Relaxed structures: Pnnm OsSb2(101) on P3121 BiPO4(10-10)

1 cell of OsSb2(101) on 1 of BiPO4(10-10), with [010] along [0001]; the film is strained by +2.7% and −3.9% in the plane and +0.5% along its normal. The learned potential PET-MAD placed the film on the substrate, for up to three pairs of terminations. DFT then relaxed up to 6 Å on each side of the interface, with the rest of the substrate held and the rest of the film rigid, and the same atoms of each slab alone.

The interface (9 Bi, 36 O, 16 Os, 9 P and 32 Sb atoms), relaxed in r2SCAN+rVV10:
102
Lattice="6.4439 0 0 0 6.9527 0 0 0 53.76" pbc="T T F"
O 3.152 1.687 6.63
O 5.154 0.032 6.918
P 4.286 1.02 7.611
Bi 1.47 1.081 7.805
O 5.226 2.151 8.17
O 3.207 4.658 8.668
O 3.346 0.531 8.792
O 1.252 2.928 8.897
Bi 5.245 3.725 9.637
P 2.279 3.914 9.639
O 3.274 3.066 10.515
O 1.354 4.788 10.506
O 5.623 1.937 11
O 0.816 0.257 11.936
O 5.333 4.829 11.855
P 0 1.528 12.243
Bi 3.222 1.666 12.483
O 1.028 2.611 12.618
O 3.268 6.088 12.598
Bi 1.074 5.143 12.733
P 4.296 5.004 12.973
O 3.454 3.75 13.251
O 5.416 1.31 13.369
O 5.138 5.39 14.198
O 2.99 1.289 14.672
O 1.12 6.508 14.867
Bi 5.37 0.144 15.619
P 2.148 0.421 15.619
O 3.176 6.508 16.37
O 1.306 1.289 16.565
O 5.602 5.39 17.04
O 5.323 1.31 17.868
O 0.842 3.75 17.986
P 0 5.004 18.264
Bi 3.222 5.143 18.504
O 3.268 2.611 18.619
O 1.028 6.088 18.639
Bi 1.074 1.666 18.754
P 4.298 1.535 18.987
O 3.477 0.281 19.319
O 5.407 4.781 19.386
O 5.2 1.968 20.165
O 3.015 4.743 20.649
O 0.998 3.212 20.955
P 2.197 3.872 21.647
Bi 5.269 3.444 21.71
O 3.167 2.791 22.14
O 1.173 0.63 22.624
O 5.348 1.586 22.824
O 1.755 4.824 22.774
Bi 3.004 6.637 23.115
P 0.155 1.21 23.642
O 0.728 2.536 24.204
O 6.198 0.198 24.697
Sb 2.649 6.235 26.043
Sb 1.216 2.72 26.235
Os 0.326 0.266 26.784
Os 3.495 3.795 26.77
Sb 4.426 1.344 27.112
Sb 5.846 4.812 27.091
Sb 1.239 1.16 29.026
Sb 2.694 4.642 29.027
Os 3.58 2.158 29.523
Os 0.352 5.642 29.502
Sb 5.912 3.192 30.005
Sb 4.477 6.678 30.009
Sb 2.692 3.104 31.836
Sb 1.237 6.574 31.833
Os 3.575 0.634 32.348
Os 0.351 4.113 32.346
Sb 5.914 1.647 32.858
Sb 4.462 5.134 32.856
Sb 2.692 1.525 34.685
Sb 1.237 4.995 34.682
Os 0.351 2.534 35.195
Os 3.575 6.008 35.197
Sb 5.914 0.068 35.708
Sb 4.462 3.555 35.705
Sb 1.237 3.416 37.531
Sb 2.692 6.898 37.533
Os 0.351 0.955 38.044
Os 3.575 4.428 38.046
Sb 4.462 1.976 38.554
Sb 5.914 5.442 38.556
Sb 1.237 1.837 40.38
Sb 2.692 5.319 40.382
Os 3.575 2.849 40.895
Os 0.351 6.328 40.893
Sb 4.462 0.396 41.403
Sb 5.914 3.862 41.405
Sb 1.231 0.263 43.252
Sb 2.7 3.743 43.255
Os 3.562 1.305 43.714
Os 0.367 4.782 43.713
Sb 5.911 2.302 44.224
Sb 4.467 5.783 44.225
Sb 2.679 2.115 46.262
Sb 1.25 5.587 46.263
Os 0.283 3.153 46.469
Os 3.646 6.631 46.468
Sb 5.886 0.768 47.083
Sb 4.489 4.25 47.082

The strained slab of Pnnm OsSb2(101) alone (16 Os and 32 Sb atoms), relaxed in r2SCAN+rVV10:
48
Lattice="6.4439 0 0 0 6.9527 0 0 0 34.56" pbc="T T F"
Sb 1.221 2.67 6.819
Sb 2.636 6.147 6.819
Os 0.404 0.278 7.465
Os 3.453 3.754 7.464
Sb 4.453 1.328 7.725
Sb 5.848 4.803 7.725
Sb 1.212 1.163 9.704
Sb 2.643 4.639 9.703
Os 3.556 2.163 10.185
Os 0.299 5.638 10.183
Sb 5.873 3.202 10.661
Sb 4.426 6.68 10.659
Sb 2.657 3.104 12.498
Sb 1.202 6.574 12.496
Os 3.541 0.634 13.011
Os 0.317 4.113 13.009
Sb 5.879 1.647 13.521
Sb 4.427 5.134 13.519
Sb 2.657 1.524 15.347
Sb 1.202 4.995 15.345
Os 0.317 2.534 15.858
Os 3.541 6.007 15.86
Sb 5.879 0.068 16.37
Sb 4.427 3.554 16.368
Sb 1.202 3.416 18.194
Sb 2.657 6.898 18.196
Os 0.317 0.955 18.706
Os 3.541 4.428 18.708
Sb 4.427 1.975 19.217
Sb 5.879 5.441 19.219
Sb 1.202 1.836 21.043
Sb 2.657 5.319 21.045
Os 3.541 2.849 21.557
Os 0.317 6.328 21.555
Sb 4.427 0.396 22.066
Sb 5.879 3.862 22.068
Sb 1.196 0.263 23.914
Sb 2.665 3.743 23.917
Os 3.528 1.304 24.376
Os 0.333 4.782 24.375
Sb 5.876 2.301 24.886
Sb 4.432 5.782 24.887
Sb 2.644 2.115 26.924
Sb 1.215 5.586 26.925
Os 0.248 3.153 27.132
Os 3.611 6.631 27.13
Sb 5.851 0.768 27.746
Sb 4.454 4.25 27.744
